Relaxed structures from a DFT study of the aqueous equilibrium [Co(C3H4N2)(H2O)5]³⁺ ⇌ [Co(C3H3N2)(H2O)5]²⁺ + H⁺; ligand, in any protonation state: imidazole

They can include metastable forms and fragments. Learned potentials proposed many of the starting structures.

A dissolved species (3 C, 1 Co, 14 H, 2 N and 5 O atoms, charge +3, singlet), relaxed in B3LYP-D4 in a continuum of water:
25
pbc="F F F"
Co -0.752 0.046 -0.451
C 3.062 -0.097 0.968
C 2.159 0.104 -0.04
N 0.891 -0.08 0.486
C 1.02 -0.386 1.778
N 2.322 -0.399 2.09
H 4.147 -0.051 0.982
H 2.326 0.357 -1.083
H 0.213 -0.593 2.476
O -0.071 -1.131 -1.8
O -0.167 1.549 -1.488
O -1.441 -1.443 0.546
O -1.458 1.224 0.887
O -2.415 0.118 -1.478
H -2.227 1.737 0.573
H -2.139 -1.179 1.175
H 0.472 1.326 -2.191
H -2.589 0.995 -1.867
H 0.377 -1.928 -1.458
H 2.695 -0.605 3.017
H -1.827 -2.143 -0.013
H 0.231 2.276 -0.974
H -0.786 -1.447 -2.384
H -3.22 -0.127 -0.985
H -0.823 1.877 1.236

A dissolved species (3 C, 1 Co, 14 H, 2 N and 5 O atoms, charge +3, singlet), relaxed in B3LYP-D4 in a continuum of water:
25
pbc="F F F"
Co -0.733 -0.46 0.172
C 2.329 2.195 -0.239
C 1.229 1.715 0.418
N 0.766 0.613 -0.282
C 1.564 0.429 -1.336
N 2.512 1.375 -1.329
H 2.984 3.035 -0.026
H 0.75 2.071 1.325
H 1.471 -0.352 -2.086
O -1.477 -0.223 -1.584
O -2.291 -1.561 0.618
O 0.22 -2.014 -0.423
O -1.784 1.05 0.714
O -0.068 -0.601 1.966
H -2.92 -1.112 1.212
H -0.996 -0.684 -2.297
H -0.486 -1.313 2.486
H -1.538 1.412 1.586
H -0.339 -2.794 -0.595
H 3.25 1.463 -2.028
H -1.779 1.799 0.089
H -2.093 -2.422 1.031
H 0.895 -0.742 2.043
H -2.39 -0.567 -1.619
H 0.923 -2.31 0.185

A dissolved species (3 C, 1 Co, 14 H, 2 N and 5 O atoms, charge +3, singlet), relaxed in B3LYP-D4 in a continuum of water:
25
pbc="F F F"
Co -0.409 -0.406 -0.662
C 0.843 1.612 2.651
C -0.097 1.319 1.7
N 0.442 0.367 0.852
C 1.678 0.092 1.274
N 1.94 0.834 2.358
H 0.825 2.299 3.492
H -1.099 1.715 1.568
H 2.373 -0.612 0.823
O -1.298 1.259 -0.995
O 0.381 -2.132 -0.385
O -1.33 -1.198 -2.195
O 1.1 0.072 -1.744
O -1.876 -1.009 0.42
H 2.819 0.816 2.875
H -2.207 1.157 -1.336
H -0.835 1.843 -1.625
H 1.324 -2.193 -0.626
H 0.297 -2.486 0.52
H -1.459 -0.603 -2.957
H -0.894 -1.998 -2.54
H 0.926 0.013 -2.703
H 1.45 0.969 -1.587
H -2.574 -1.4 -0.14
H -2.321 -0.33 0.961

A dissolved species (3 C, 1 Co, 14 H, 2 N and 5 O atoms, charge +3, singlet), relaxed in B3LYP-D4 in a continuum of water:
25
pbc="F F F"
Co 0.279 0.784 0.043
C -1.279 -2.941 -0.518
C -1.096 -1.642 -0.908
N -0.3 -1.025 0.042
C -0.01 -1.922 0.986
N -0.593 -3.086 0.667
H -1.829 -3.759 -0.976
H -1.47 -1.119 -1.782
H 0.595 -1.756 1.872
O 0.845 2.654 0.113
O -1.302 1.291 -0.918
O 1.268 0.521 -1.579
O -0.591 1.063 1.727
O 1.86 0.274 1.01
H 0.512 3.208 -0.616
H 1.328 1.321 -2.134
H -1.116 1.679 -1.794
H 2.668 0.357 0.469
H -1.491 0.693 1.79
H -0.533 -3.938 1.225
H 2.01 0.8 1.817
H 1.811 2.782 0.131
H -1.854 1.942 -0.445
H -0.668 2.012 1.94
H 0.954 -0.194 -2.164

A dissolved species (3 C, 1 Co, 14 H, 2 N and 5 O atoms, charge +3, singlet), relaxed in B3LYP-D4 in a continuum of water:
25
pbc="F F F"
Co 0.685 0.16 -0.442
C -2.63 -1.304 1.409
C -1.518 -1.46 0.626
N -0.899 -0.226 0.525
C -1.613 0.656 1.226
N -2.661 0.024 1.771
H -3.386 -2.014 1.733
H -1.128 -2.348 0.138
H -1.394 1.713 1.347
O -0.028 1.881 -0.913
O 2.28 0.543 -1.504
O -0.081 -0.63 -2.01
O 1.388 -1.561 0.041
O 1.465 0.94 1.124
H -1.013 -0.394 -2.176
H 1.399 -2.188 -0.707
H -0.017 2.056 -1.872
H 2.549 1.48 -1.503
H 1.293 0.439 1.944
H -3.366 0.469 2.359
H 2.298 -1.533 0.392
H 2.434 1.036 1.066
H 3.074 0.033 -1.262
H 0.456 2.618 -0.493
H 0.412 -0.389 -2.818

A dissolved species (3 C, 1 Co, 14 H, 2 N and 5 O atoms, charge +3, singlet), relaxed in B3LYP-D4 in a continuum of water:
25
pbc="F F F"
Co -0.04 -0.657 0.503
C -0.217 2.853 -1.548
C -0.423 2.102 -0.422
N 0.012 0.816 -0.689
C 0.47 0.783 -1.94
N 0.338 2.003 -2.479
H -0.415 3.899 -1.762
H -0.842 2.389 0.538
H 0.882 -0.081 -2.455
O 0.921 0.358 1.814
O -1.003 -1.684 -0.796
O -1.687 0 1.239
O 1.598 -1.323 -0.25
O -0.123 -2.211 1.69
H 1.336 -0.197 2.502
H 2.333 -1.367 0.389
H -1.731 -1.205 -1.234
H -2.371 -0.689 1.334
H 0.745 -2.596 1.909
H 0.611 2.251 -3.43
H 1.507 -2.218 -0.627
H -1.567 0.393 2.124
H -1.397 -2.487 -0.406
H -0.571 -2.05 2.541
H 1.633 0.92 1.455

A dissolved species (3 C, 1 Co, 14 H, 2 N and 5 O atoms, charge +3, singlet), relaxed in B3LYP-D4 in a continuum of water:
25
pbc="F F F"
Co 0.825 0.089 0.102
C -1.886 0.277 -1.031
C -3.161 -0.117 -0.725
N -3.077 -0.789 0.474
C -1.801 -0.81 0.881
N -1.053 -0.168 -0.018
H -1.517 0.834 -1.886
H -4.102 0.024 -1.249
H -1.45 -1.278 1.796
O 1.109 -0.993 -1.456
O 0.589 1.071 1.73
O 2.748 0.384 0.286
O 0.975 -1.507 1.162
O 0.674 1.688 -0.946
H -3.856 -1.209 0.981
H 0.384 -0.999 -2.107
H 1.918 -0.763 -1.951
H -0.162 1.694 1.726
H 1.379 1.594 1.963
H 3.277 -0.433 0.345
H 3.15 0.914 -0.427
H 1.526 -1.395 1.958
H 1.36 -2.249 0.659
H 1.172 1.654 -1.785
H 0.98 2.488 -0.48

A dissolved species (3 C, 1 Co, 14 H, 2 N and 5 O atoms, charge +3, singlet), relaxed in B3LYP-D4 in a continuum of water:
25
pbc="F F F"
Co 0.021 -0.031 -0.838
C 0.191 0.957 3.111
C 0.487 1.186 1.795
N -0.089 0.17 1.051
C -0.715 -0.655 1.892
N -0.562 -0.195 3.141
H 0.446 1.508 4.012
H 1.057 1.988 1.34
H -1.263 -1.554 1.626
O 1.911 -0.305 -0.692
O 0.358 1.852 -1.024
O -0.36 -1.902 -0.663
O -1.845 0.365 -1.041
O 0.095 -0.238 -2.779
H 2.195 -0.746 0.13
H -0.327 2.309 -1.547
H -1.015 -2.224 -1.311
H 0.618 0.444 -3.239
H -2.196 0.032 -1.889
H -0.948 -0.639 3.974
H 2.29 -0.825 -1.426
H 1.214 2.057 -1.444
H 0.45 -1.096 -3.077
H -2.435 0.022 -0.345
H 0.422 -2.479 -0.757

A dissolved species (3 C, 1 Co, 14 H, 2 N and 5 O atoms, charge +3, quintet), relaxed in B3LYP-D4 in a continuum of water:
25
pbc="F F F"
Co 0.368 -0.842 -0.029
C -0.579 3.42 0.047
C 0.198 2.268 -0.377
N -0.335 1.171 0.158
C -1.395 1.569 0.892
N -1.543 2.925 0.825
H -0.461 4.48 -0.181
H 1.075 2.265 -1.023
H -2.055 0.92 1.468
O 0.258 -1.174 2.053
O 2.379 -0.243 0.185
O 0.536 -0.484 -2.116
O 1.064 -2.843 -0.223
O -1.667 -1.436 -0.176
H -1.833 -2.391 -0.113
H 1.011 -1.16 -2.626
H 3.019 -0.957 0.341
H -0.632 -1.192 2.44
H 0.408 -3.534 -0.039
H -2.277 3.463 1.298
H 0.705 -1.971 2.382
H -2.145 -1.138 -0.967
H 2.75 0.29 -0.537
H -0.296 -0.331 -2.594
H 1.447 -3.074 -1.085

A dissolved species (3 C, 1 Co, 14 H, 2 N and 5 O atoms, charge +3, quintet), relaxed in B3LYP-D4 in a continuum of water:
25
pbc="F F F"
Co 0.605 0.729 -0.112
C -1.831 -1.185 -0.576
C -2.431 -2.412 -0.084
N -1.649 -2.805 0.923
C -0.632 -1.903 1.062
N -0.747 -0.915 0.149
H -2.183 -0.562 -1.398
H -3.32 -2.95 -0.413
H 0.153 -1.991 1.813
O 0.364 0.653 -2.208
O 0.906 0.678 1.986
O -1.093 1.999 0
O 2.342 -0.475 -0.25
O 1.862 2.427 -0.291
H -1.779 -3.642 1.501
H -0.488 0.967 -2.554
H 1.044 1.104 -2.736
H 1.683 1.156 2.319
H 0.161 0.972 2.536
H -0.925 2.94 -0.173
H -1.591 1.972 0.833
H 2.296 -1.36 0.149
H 2.694 -0.611 -1.145
H 2.816 2.253 -0.236
H 1.741 2.96 -1.094

A dissolved species (3 C, 1 Co, 14 H, 2 N and 5 O atoms, charge +3, quintet), relaxed in B3LYP-D4 in a continuum of water:
25
pbc="F F F"
Co 0.154 0.08 -0.921
C -0.621 0.44 3.379
C -0.483 0.976 2.037
N -0.17 -0.017 1.206
C -0.105 -1.142 1.952
N -0.376 -0.866 3.262
H -0.866 0.933 4.32
H -0.609 2.012 1.725
H 0.128 -2.14 1.583
O 2.246 0.169 -0.659
O -1.938 -0.008 -1.241
O 0.093 2.197 -0.754
O 0.297 -2.022 -1.053
O 0.405 0.237 -3.023
H 0.619 2.683 -1.409
H 2.788 0.084 -1.461
H -0.535 -2.522 -1.016
H -2.531 -0.042 -0.473
H 1.241 0.63 -3.323
H -0.791 2.599 -0.78
H -2.246 -0.705 -1.842
H 0.789 -2.381 -1.81
H 2.592 0.946 -0.189
H 0.305 -0.584 -3.532
H -0.385 -1.556 4.021

A dissolved species (3 C, 1 Co, 14 H, 2 N and 5 O atoms, charge +3, quintet), relaxed in B3LYP-D4 in a continuum of water:
25
pbc="F F F"
Co 0.142 -0.838 0.353
C -0.432 3.388 -0.6
C -0.444 2.246 0.294
N -0.056 1.166 -0.381
C 0.198 1.568 -1.646
N -0.029 2.906 -1.779
H -0.684 4.434 -0.423
H -0.721 2.236 1.348
H 0.542 0.932 -2.462
O 2.075 -0.489 1.126
O -0.657 -0.269 2.215
O 0.951 -1.49 -1.475
O -1.806 -1.225 -0.414
O 0.365 -2.832 1.109
H 0.094 3.443 -2.644
H 2.635 0.139 0.641
H 2.623 -1.279 1.263
H -1.621 -0.174 2.278
H -0.387 -0.79 2.989
H 1.563 -2.243 -1.44
H 0.328 -1.684 -2.194
H -2.232 -2.021 -0.055
H -2.463 -0.516 -0.321
H 0.302 -3.526 0.432
H -0.285 -3.081 1.787

A dissolved species with 12 outer waters (3 C, 1 Co, 38 H, 2 N and 17 O atoms, charge +3, quintet), relaxed in B3LYP-D4 in a continuum of water:
61
pbc="F F F"
Co 0.297 0.426 0.383
C -0.491 4.736 0.257
C 0.36 3.576 0.058
N -0.324 2.486 0.387
C -1.55 2.905 0.783
N -1.655 4.262 0.704
H -0.289 5.795 0.095
H 1.389 3.561 -0.297
H -2.354 2.258 1.129
O -0.342 0.131 2.36
O 2.195 0.987 1.125
O 0.942 0.752 -1.667
O 0.949 -1.613 0.195
O -1.651 0.036 -0.308
H -2.105 -0.812 -0.099
H 1.239 -0.106 -2.059
H 2.688 0.215 1.489
H -1.322 0.061 2.491
H 0.371 -2.317 0.576
H -2.519 4.836 0.962
H 0.054 -0.628 2.849
H -1.786 0.272 -1.254
H 2.755 1.394 0.422
H 0.14 1.004 -2.19
H 1.155 -1.856 -0.739
O 3 -1.464 2.031
H 2.441 -1.725 1.267
H 3.862 -1.934 1.938
O -3.777 5.765 1.334
H -4.033 5.698 2.269
H -4.58 5.537 0.838
O -0.29 -2.856 -4.149
H 0.084 -3.375 -4.88
H -0.882 -3.471 -3.685
O -1.494 1.061 -2.836
H -1.582 0.499 -3.652
H -1.925 1.904 -3.038
O 0.84 -2.036 3.574
H 0.939 -2.127 4.533
H 1.748 -1.905 3.202
O -0.535 -3.388 1.645
H -0.357 -4.34 1.61
H -0.101 -3.053 2.467
O 3.252 2.165 -1.114
H 4.024 1.768 -1.544
H 2.471 1.736 -1.532
O 1.578 -1.787 -2.439
H 0.947 -2.208 -3.072
H 2.465 -2.063 -2.714
O -2.809 -2.171 0.775
H -2.058 -2.727 1.1
H -3.475 -2.78 0.424
O -1.601 -0.551 -5
H -2.499 -0.786 -5.282
H -1.183 -1.403 -4.737
O -3.034 -0.136 2.621
H -3.117 -0.917 2.025
H -3.315 -0.45 3.494
O 5.45 -2.721 1.905
H 6.009 -2.432 1.166
H 5.394 -3.685 1.803

A dissolved species (3 C, 1 Co, 13 H, 2 N and 5 O atoms, charge +2, singlet), relaxed in B3LYP-D4 in a continuum of water:
24
pbc="F F F"
Co -0.789 -0.457 -0.261
C 2.643 1.652 0.351
C 1.526 1.342 -0.38
N 0.846 0.337 0.284
C 1.529 0.042 1.388
N 2.618 0.824 1.451
H 3.436 2.376 0.185
H 1.171 1.761 -1.316
H 1.263 -0.706 2.13
O -0.225 -2.149 0.173
O -0.131 -0.559 -2.074
O -1.484 -0.283 1.538
O -2.458 -1.275 -0.916
O -1.619 1.302 -0.679
H 0.705 -2.259 -0.077
H -2.527 -2.196 -0.607
H -0.763 -1.048 -2.632
H -1.268 -1.103 2.02
H -1.441 1.993 -0.018
H 3.311 0.799 2.198
H -3.277 -0.828 -0.637
H -2.455 -0.205 1.569
H 0.716 -1.034 -2.158
H -1.326 1.673 -1.53

A dissolved species (3 C, 1 Co, 13 H, 2 N and 5 O atoms, charge +2, singlet), relaxed in B3LYP-D4 in a continuum of water:
24
pbc="F F F"
Co 0.931 -0.16 -0.073
C -3.128 -0.375 0.249
C -1.902 -0.943 0.022
N -0.943 0.044 0.157
C -1.566 1.182 0.457
N -2.888 0.954 0.519
H -4.13 -0.795 0.242
H -1.646 -1.969 -0.222
H -1.099 2.148 0.626
O 1.244 0.981 1.455
O 0.979 -1.702 0.924
O 2.888 -0.318 -0.25
O 1.067 1.426 -1.265
O 0.621 -1.234 -1.652
H 0.852 0.633 2.277
H 0.32 -1.652 1.633
H 1.129 2.269 -0.783
H 3.232 -0.166 -1.148
H 1.354 -1.192 -2.293
H 0.566 -2.167 -1.371
H 0.32 1.53 -1.879
H -3.592 1.66 0.729
H 3.191 -1.204 0.017
H 2.2 1.05 1.63

A dissolved species (3 C, 1 Co, 13 H, 2 N and 5 O atoms, charge +2, singlet), relaxed in B3LYP-D4 in a continuum of water:
24
pbc="F F F"
Co 0.481 -0.741 0.195
C -2.267 2.19 -0.486
C -1.897 0.875 -0.399
N -0.562 0.83 -0.039
C -0.131 2.082 0.09
N -1.144 2.923 -0.173
H -3.215 2.658 -0.737
H -2.482 -0.024 -0.568
H 0.873 2.394 0.365
O 1.502 -2.411 0.443
O 1.991 0.138 -0.638
O -0.137 -1.418 -1.568
O -1.038 -1.607 1.02
O 1.116 -0.213 1.836
H 0.341 -2.201 -1.89
H 2.233 -2.546 -0.186
H 0.509 0.429 2.235
H 2.623 0.386 0.062
H -1.069 -2.559 0.816
H -1.08 3.94 -0.142
H 2.48 -0.425 -1.264
H 1.914 -2.39 1.326
H -0.085 -0.765 -2.288
H -0.952 -1.547 1.989

A dissolved species (3 C, 1 Co, 13 H, 2 N and 5 O atoms, charge +2, singlet), relaxed in B3LYP-D4 in a continuum of water:
24
pbc="F F F"
Co -0.33 0.847 0.018
C 0.848 -3.064 0.011
C -0.1 -2.086 -0.13
N 0.507 -0.863 0.099
C 1.789 -1.093 0.375
N 2.019 -2.414 0.33
H 0.79 -4.145 -0.086
H -1.154 -2.173 -0.375
H 2.544 -0.347 0.606
O -2.007 0.053 0.549
O 0.055 1.236 1.771
O 1.349 1.653 -0.506
O -0.751 0.593 -1.909
O -1.15 2.637 -0.101
H 2.921 -2.855 0.505
H -2.212 0.335 1.46
H -2.763 0.33 0.001
H 0.328 0.428 2.232
H 1.733 2.076 0.285
H 1.216 2.368 -1.155
H -1.512 1.108 -2.23
H -0.923 -0.323 -2.188
H -1.098 3.067 0.772
H -2.096 2.633 -0.333

A dissolved species (3 C, 1 Co, 13 H, 2 N and 5 O atoms, charge +2, singlet), relaxed in B3LYP-D4 in a continuum of water:
24
pbc="F F F"
Co -0.273 -0.172 0.774
C 1.441 1.116 -2.695
C 1.022 1.317 -1.407
N 0.476 0.134 -0.946
C 0.56 -0.764 -1.922
N 1.14 -0.195 -2.992
H 1.919 1.778 -3.411
H 1.074 2.21 -0.791
H 0.223 -1.796 -1.879
O 1.276 0.658 1.574
O -1.818 -0.997 -0.043
O -1.161 1.607 0.712
O 0.579 -1.804 0.829
O -1.072 -0.393 2.563
H -1.797 1.715 1.441
H -2.664 -0.764 0.379
H 0.335 -2.23 1.666
H -0.429 -0.58 3.27
H 1.899 -0.049 1.826
H 1.322 -0.668 -3.876
H 1.088 1.16 2.387
H -1.663 1.782 -0.103
H -1.741 -1.098 2.622
H -1.735 -1.966 0.022

A dissolved species (3 C, 1 Co, 13 H, 2 N and 5 O atoms, charge +2, singlet), relaxed in B3LYP-D4 in a continuum of water:
24
pbc="F F F"
Co 0.069 -0.528 -0.654
C -0.367 1.473 2.873
C -0.031 0.359 2.149
N -0.244 0.641 0.812
C -0.698 1.887 0.723
N -0.782 2.412 1.956
H -0.349 1.671 3.941
H 0.339 -0.603 2.487
H -0.966 2.411 -0.19
O -1.552 -0.029 -1.373
O 1.802 -1.081 0.151
O 0.942 0.909 -1.609
O 0.473 -1.771 -2.129
O -0.805 -1.947 0.32
H -1.103 3.356 2.167
H -1.662 -0.522 -2.202
H 2.357 -1.561 -0.488
H 2.351 -0.347 0.479
H 1.713 0.629 -2.135
H 0.306 1.296 -2.239
H -0.179 -2.486 -2.24
H 0.551 -1.347 -3.002
H -0.432 -2.835 0.169
H -1.736 -1.986 0.033

A dissolved species (3 C, 1 Co, 13 H, 2 N and 5 O atoms, charge +2, singlet), relaxed in B3LYP-D4 in a continuum of water:
24
pbc="F F F"
Co 0.069 0.069 0.911
C -0.201 -0.389 -3.129
C 0.362 -0.681 -1.915
N -0.301 0.055 -0.949
C -1.241 0.775 -1.556
N -1.2 0.525 -2.875
H 0.019 -0.746 -4.131
H 1.179 -1.354 -1.673
H -1.936 1.459 -1.078
O 0.086 -1.861 0.927
O 0.459 0.144 2.841
O -1.709 0.163 1.366
O 0.122 2.011 0.888
O 2.031 0.054 0.537
H -0.019 -2.227 1.824
H 0.832 2.371 0.327
H -0.34 -0.11 3.338
H -2.199 -0.53 0.897
H 2.4 -0.845 0.489
H -1.814 0.949 -3.568
H 1.173 -0.443 3.146
H 0.29 2.36 1.782
H 2.561 0.521 1.206
H -0.622 -2.269 0.396

A dissolved species (3 C, 1 Co, 13 H, 2 N and 5 O atoms, charge +2, singlet), relaxed in B3LYP-D4 in a continuum of water:
24
pbc="F F F"
Co 0.051 -0.042 0.888
C -0.012 0.447 -3.164
C 0.549 0.643 -1.93
N -0.247 0.009 -0.993
C -1.264 -0.556 -1.637
N -1.144 -0.307 -2.951
H 0.29 0.775 -4.155
H 1.448 1.187 -1.656
H -2.071 -1.128 -1.188
O -0.104 -1.972 0.874
O 0.366 -0.117 2.83
O -1.76 0.154 1.154
O 0.254 1.88 0.871
O 2.016 -0.268 0.678
H 0.25 -2.367 1.692
H 0.747 2.221 1.64
H -0.027 0.62 3.331
H -1.947 -0.061 2.081
H 2.278 -0.954 0.039
H -1.795 -0.628 -3.667
H 1.315 -0.113 3.047
H -0.642 2.26 0.941
H 2.497 0.536 0.414
H -1.048 -2.219 0.858

A dissolved species (3 C, 1 Co, 13 H, 2 N and 5 O atoms, charge +2, quintet), relaxed in B3LYP-D4 in a continuum of water:
24
pbc="F F F"
Co 0.382 0.028 0.643
C -1.822 0.384 -3.049
C -0.624 0.575 -2.228
N -0.878 0.072 -1.027
C -2.168 -0.401 -1.109
N -2.751 -0.222 -2.322
H -1.961 0.678 -4.091
H 0.325 1.037 -2.501
H -2.666 -0.876 -0.263
O 1.079 2.006 0.303
O 1.676 0.005 2.35
O -1.119 0.767 1.951
O 1.994 -0.763 -0.519
O -0.317 -1.951 1.067
H 1.695 2.351 0.969
H 1.503 2.167 -0.556
H 2.588 -0.272 2.168
H 1.381 -0.55 3.091
H -0.809 1.086 2.814
H -1.842 0.148 2.145
H 1.763 -1.172 -1.368
H 2.71 -0.138 -0.718
H 0.032 -2.35 1.88
H -0.17 -2.612 0.37

A dissolved species (3 C, 1 Co, 11 H, 2 N and 4 O atoms, charge +2, quintet), relaxed in B3LYP-D4 in a continuum of water:
21
pbc="F F F"
Co 0.555 0.849 -0.602
C -1.726 -1.128 2.271
C -0.89 -0.124 1.863
N -0.606 -0.313 0.519
C -1.258 -1.412 0.125
N -1.936 -1.921 1.161
H -2.184 -1.344 3.232
H -0.482 0.71 2.426
H -1.246 -1.843 -0.873
O 2.164 0.189 -1.569
O -0.472 0.221 -2.303
O 1.841 1.012 1.071
O 0.09 2.55 -0.61
H -2.511 -2.763 1.128
H 2.082 -0.375 -2.358
H 2.952 -0.101 -1.077
H -0.135 0.576 -3.144
H -1.427 0.402 -2.301
H 2.666 1.491 0.879
H 2.116 0.169 1.47
H 0.407 3.155 -1.307

A dissolved species (3 C, 1 Co, 13 H, 2 N and 5 O atoms, charge +2, quintet), relaxed in B3LYP-D4 in a continuum of water:
24
pbc="F F F"
Co 0.468 -0.443 0.319
C -1.943 2.771 -1.256
C -0.68 2.037 -1.136
N -0.893 1.006 -0.329
C -2.219 1.105 0.028
N -2.866 2.163 -0.524
H -2.128 3.671 -1.844
H 0.282 2.254 -1.599
H -2.693 0.388 0.7
O -0.198 -0.344 2.331
O 1.226 -0.575 -1.682
O 1.862 -1.928 0.98
O 1.983 0.982 0.74
O -1.018 -1.941 -0.048
H 2.745 0.648 1.241
H 1.956 -1.203 -1.807
H 1.484 -2.799 1.186
H -1.122 -0.602 2.481
H -1.302 -2.029 -0.972
H 2.599 -2.106 0.374
H -0.794 -2.841 0.241
H 2.356 1.438 -0.031
H 0.324 -0.852 2.973
H 0.573 -0.8 -2.366

A dissolved species with 12 outer waters (3 C, 1 Co, 37 H, 2 N and 17 O atoms, charge +2, quintet), relaxed in B3LYP-D4 in a continuum of water:
60
pbc="F F F"
Co -0.818 0.734 -0.07
C -3.473 1.068 -3.47
C -2.261 1.401 -2.72
N -2.309 0.749 -1.567
C -3.492 0.05 -1.609
N -4.208 0.23 -2.751
H -3.757 1.428 -4.461
H -1.437 2.051 -3.011
H -3.819 -0.589 -0.79
O 0.085 2.52 -0.792
O 0.67 0.604 1.475
O -2.019 1.921 1.232
O 0.466 -0.38 -1.38
O -1.725 -1.065 0.729
H 0.173 3.261 -0.139
H 0.98 2.35 -1.158
H 1.622 0.611 1.2
H 0.538 -0.206 2.028
H -1.546 2.313 1.982
H -2.769 1.396 1.611
H 0.015 -0.712 -2.199
H 1.236 0.168 -1.663
H -1.19 -1.411 1.484
H -1.795 -1.805 0.075
O 3.298 0.913 0.826
H 3.5 1.672 1.435
H 3.931 0.212 1.043
O 2.459 1.442 -1.682
H 2.945 1.281 -0.835
H 3.123 1.622 -2.364
O -1.659 -3.033 -1.145
H -0.709 -3.243 -0.956
H -2.15 -3.862 -1.047
O 3.526 3.052 2.472
H 4.102 2.946 3.244
H 2.606 3.031 2.825
O 1.013 -3.016 -0.65
H 1.525 -3.394 -1.404
H 0.963 -2.048 -0.825
O 0.26 4.539 1.011
H -0.603 4.97 1.102
H 0.385 4.027 1.846
O 0.835 2.827 3.054
H 0.428 2.735 3.928
H 0.69 1.969 2.582
O 1.646 -3.624 1.907
H 2.58 -3.43 2.077
H 1.508 -3.429 0.944
O -0.007 -1.682 2.748
H -0.241 -1.755 3.685
H 0.62 -2.428 2.545
O -0.947 -1.553 -3.381
H -0.406 -2.115 -3.956
H -1.338 -2.17 -2.721
O 2.342 -4.055 -2.829
H 3.162 -3.581 -3.039
H 2.615 -4.98 -2.727
O -3.919 0.117 1.903
H -3.254 -0.497 1.515
H -3.999 -0.146 2.833
